Relaxed structures: Immm LiC(011) on I4/mmm Rb2HgO2(001)

5 cells of LiC(011) on 4 of Rb2HgO2(001), with [11-1] along [010]; the film is strained by +2.1% and +1.8% in the plane and +0.0% along its normal. The learned potential PET-MAD placed the film on the substrate, for up to three pairs of terminations. DFT then relaxed up to 6 Å on each side of the interface, with the rest of the substrate held and the rest of the film rigid, and the same atoms of each slab alone.

The interface (60 C, 12 Hg, 60 Li, 24 O and 24 Rb atoms), relaxed in r2SCAN+rVV10:
180
Lattice="4.0872 0 0 0 16.3487 0 0 0 53.76" pbc="T T F"
Rb 2.05 2.052 6.524
Rb 2.05 6.139 6.524
Rb 2.05 10.226 6.524
Rb 2.05 14.313 6.524
O 0.009 0.011 7.025
O 0.009 4.098 7.025
O 0.009 8.185 7.025
O 0.009 12.273 7.025
Hg 0.004 0.006 8.995
Hg 0.004 4.093 8.995
Hg 0.004 8.18 8.995
Hg 0.004 12.267 8.995
O 0 0 10.963
O 0 4.087 10.963
O 0 8.174 10.963
O 0 12.261 10.963
Rb 2.044 2.044 11.366
Rb 2.044 6.131 11.366
Rb 2.044 10.218 11.366
Rb 2.044 14.305 11.366
Rb 0 0 13.724
Rb 0 4.087 13.724
Rb 0 8.174 13.724
Rb 0 12.261 13.724
O 2.044 2.044 14.127
O 2.044 6.131 14.127
O 2.044 10.218 14.127
O 2.044 14.305 14.127
Hg 2.044 2.044 16.111
Hg 2.044 6.131 16.111
Hg 2.044 10.218 16.111
Hg 2.044 14.305 16.111
O 2.044 2.044 18.095
O 2.044 6.131 18.095
O 2.044 10.218 18.095
O 2.044 14.305 18.095
Rb 0 0 18.497
Rb 0 4.087 18.497
Rb 0 8.174 18.497
Rb 0 12.261 18.497
Rb 2.044 2.044 20.856
Rb 2.044 6.131 20.856
Rb 2.044 10.218 20.856
Rb 2.044 14.305 20.856
O 0.003 4.095 21.099
O 4.086 12.262 21.292
O 4.08 16.332 21.321
O 4.087 8.185 21.397
Hg 4.076 4.1 23.065
Hg 0.079 12.243 23.248
Hg 0.1 0.032 23.282
Hg 0.075 8.086 23.359
O 4.068 4.09 25.002
O 0.212 0.043 25.244
O 0.164 12.197 25.208
O 0.158 8.056 25.328
Rb 2.01 2.239 25.617
Rb 2.197 10.1 25.624
Rb 2.256 14.415 25.591
Rb 2.077 5.841 25.834
Li 0.067 12.551 26.991
Li 0.253 0.051 27.156
Li 0.064 7.877 27.17
C 0.452 14.334 28.007
C 2.268 8.036 28.185
C 3.087 1.294 28.251
Li 2.627 3.621 28.352
C 0.741 4.494 28.408
C 3.867 10.968 28.404
Li 1.65 10.2 28.584
C 3.951 5.103 29.061
C 1.475 8.205 29.137
C 3.042 11.632 29.068
C 0.713 14.873 29.104
C 2.41 1.686 29.224
Li 2.022 6.023 29.544
Li 2.704 15.775 29.54
Li 0.469 2.488 29.629
Li 1.177 12.754 29.576
Li 3.645 8.99 29.684
Li 3.783 5.112 31.263
Li 2.946 11.721 31.301
Li 0.542 15.04 31.259
Li 2.173 1.852 31.359
Li 1.31 8.335 31.365
C 0.227 2.814 31.789
C 1.849 6.102 31.77
C 3.454 9.342 31.76
C 1.013 12.656 31.751
C 2.687 15.898 31.793
C 3.541 3.196 32.695
C 1.088 6.466 32.695
C 2.723 9.735 32.695
C 0.271 13.005 32.695
C 1.906 16.275 32.695
Li 4.033 0.961 33.129
Li 1.58 4.231 33.129
Li 3.215 7.5 33.129
Li 0.763 10.77 33.129
Li 2.398 14.04 33.129
Li 1.659 0.095 34.856
Li 3.294 3.365 34.856
Li 0.842 6.634 34.856
Li 2.477 9.904 34.856
Li 0.024 13.174 34.856
C 3.791 1.121 35.292
C 1.339 4.391 35.292
C 2.974 7.66 35.292
C 0.521 10.93 35.292
C 2.156 14.2 35.292
C 3.056 1.395 36.266
C 0.603 4.664 36.266
C 2.238 7.934 36.266
C 3.873 11.204 36.266
C 1.421 14.474 36.266
Li 1.095 2.429 36.7
Li 2.73 5.699 36.7
Li 0.278 8.969 36.7
Li 1.913 12.239 36.7
Li 3.548 15.508 36.7
Li 2.809 1.563 38.427
Li 0.357 4.833 38.427
Li 1.992 8.103 38.427
Li 3.627 11.373 38.427
Li 1.174 14.643 38.427
C 0.854 2.59 38.863
C 2.489 5.859 38.863
C 0.037 9.129 38.863
C 1.671 12.399 38.863
C 3.306 15.668 38.863
C 0.118 2.863 39.837
C 1.753 6.133 39.837
C 3.388 9.403 39.837
C 0.936 12.672 39.837
C 2.571 15.942 39.837
Li 0.611 0.628 40.271
Li 2.245 3.898 40.271
Li 3.88 7.168 40.271
Li 1.428 10.438 40.271
Li 3.063 13.707 40.271
Li 3.959 3.032 41.998
Li 1.507 6.302 41.998
Li 3.142 9.572 41.998
Li 0.69 12.841 41.998
Li 2.324 16.111 41.998
C 0.369 0.788 42.434
C 2.004 4.058 42.434
C 3.639 7.328 42.434
C 1.187 10.598 42.434
C 2.821 13.867 42.434
C 3.679 1.157 43.339
C 1.227 4.427 43.339
C 2.862 7.696 43.339
C 0.409 10.966 43.339
C 2.044 14.236 43.339
Li 1.747 2.127 43.801
Li 3.381 5.396 43.801
Li 0.929 8.666 43.801
Li 2.564 11.936 43.801
Li 0.112 15.206 43.801
Li 3.458 1.264 45.528
Li 1.005 4.533 45.528
Li 2.64 7.803 45.528
Li 0.188 11.073 45.528
Li 1.823 14.343 45.528
C 1.542 2.221 45.998
C 3.177 5.491 45.998
C 0.725 8.761 45.998
C 2.36 12.031 45.998
C 3.995 15.3 45.998
C 0.71 2.637 46.832
C 2.345 5.907 46.832
C 3.98 9.176 46.832
C 1.528 12.446 46.832
C 3.163 15.716 46.832
Li 1.286 0.302 47.188
Li 2.92 3.572 47.188
Li 0.468 6.841 47.188
Li 2.103 10.111 47.188
Li 3.738 13.381 47.188

The strained slab of Immm LiC(011) alone (60 C and 60 Li atoms), relaxed in r2SCAN+rVV10:
120
Lattice="4.0872 0 0 0 16.3487 0 0 0 33.6" pbc="T T F"
Li 0.98 0.41 7.165
Li 2.615 3.68 7.164
Li 0.163 6.949 7.165
Li 1.798 10.219 7.165
Li 3.432 13.489 7.165
C 3.201 1.343 7.537
C 0.748 4.613 7.537
C 2.384 7.882 7.537
C 4.018 11.152 7.537
C 1.566 14.422 7.537
C 2.359 1.764 8.362
C 3.994 5.033 8.362
C 1.542 8.303 8.362
C 3.177 11.572 8.362
C 0.724 14.843 8.362
Li 0.455 2.716 8.848
Li 2.09 5.986 8.848
Li 3.725 9.255 8.848
Li 1.272 12.525 8.848
Li 2.907 15.795 8.848
Li 2.157 1.859 10.555
Li 3.792 5.129 10.555
Li 1.34 8.399 10.555
Li 2.975 11.668 10.555
Li 0.522 14.938 10.555
C 0.223 2.828 11.018
C 1.858 6.097 11.018
C 3.492 9.367 11.018
C 1.04 12.637 11.018
C 2.675 15.907 11.018
C 3.545 3.194 11.937
C 1.092 6.464 11.937
C 2.727 9.733 11.937
C 0.275 13.003 11.937
C 1.91 16.273 11.937
Li 4.037 0.959 12.371
Li 1.585 4.229 12.371
Li 3.219 7.499 12.371
Li 0.767 10.768 12.371
Li 2.402 14.038 12.371
Li 1.663 0.093 14.098
Li 3.298 3.363 14.098
Li 0.846 6.633 14.098
Li 2.481 9.902 14.098
Li 0.029 13.172 14.098
C 3.795 1.119 14.534
C 1.343 4.389 14.534
C 2.978 7.659 14.534
C 0.526 10.928 14.534
C 2.161 14.198 14.534
C 3.06 1.393 15.508
C 0.608 4.663 15.508
C 2.242 7.932 15.508
C 3.877 11.202 15.508
C 1.425 14.472 15.508
Li 1.1 2.428 15.942
Li 2.735 5.697 15.942
Li 0.282 8.967 15.942
Li 1.917 12.237 15.942
Li 3.552 15.507 15.942
Li 2.813 1.562 17.669
Li 0.361 4.832 17.669
Li 1.996 8.101 17.669
Li 3.631 11.371 17.669
Li 1.179 14.641 17.669
C 0.858 2.588 18.106
C 2.493 5.857 18.106
C 0.041 9.127 18.106
C 1.676 12.397 18.106
C 3.311 15.667 18.106
C 0.123 2.861 19.079
C 1.757 6.131 19.079
C 3.392 9.401 19.079
C 0.94 12.671 19.079
C 2.575 15.94 19.079
Li 0.615 0.627 19.513
Li 2.25 3.896 19.513
Li 3.885 7.166 19.513
Li 1.432 10.436 19.513
Li 3.067 13.706 19.513
Li 3.963 3.03 21.24
Li 1.511 6.3 21.24
Li 3.146 9.57 21.24
Li 0.694 12.839 21.24
Li 2.329 16.109 21.24
C 0.373 0.787 21.677
C 2.008 4.056 21.677
C 3.643 7.326 21.677
C 1.191 10.596 21.677
C 2.826 13.866 21.677
C 3.683 1.155 22.581
C 1.231 4.425 22.581
C 2.866 7.694 22.581
C 0.414 10.964 22.581
C 2.049 14.234 22.581
Li 1.751 2.125 23.044
Li 3.386 5.395 23.044
Li 0.933 8.664 23.044
Li 2.568 11.934 23.044
Li 0.116 15.204 23.044
Li 3.462 1.262 24.771
Li 1.01 4.532 24.771
Li 2.644 7.801 24.771
Li 0.192 11.071 24.771
Li 1.827 14.341 24.771
C 1.546 2.22 25.24
C 3.181 5.489 25.24
C 0.729 8.759 25.24
C 2.364 12.029 25.24
C 3.999 15.299 25.24
C 0.714 2.635 26.074
C 2.349 5.905 26.074
C 3.984 9.175 26.074
C 1.532 12.444 26.074
C 3.167 15.714 26.074
Li 1.29 0.3 26.431
Li 2.925 3.57 26.431
Li 0.472 6.84 26.431
Li 2.107 10.109 26.431
Li 3.742 13.379 26.431
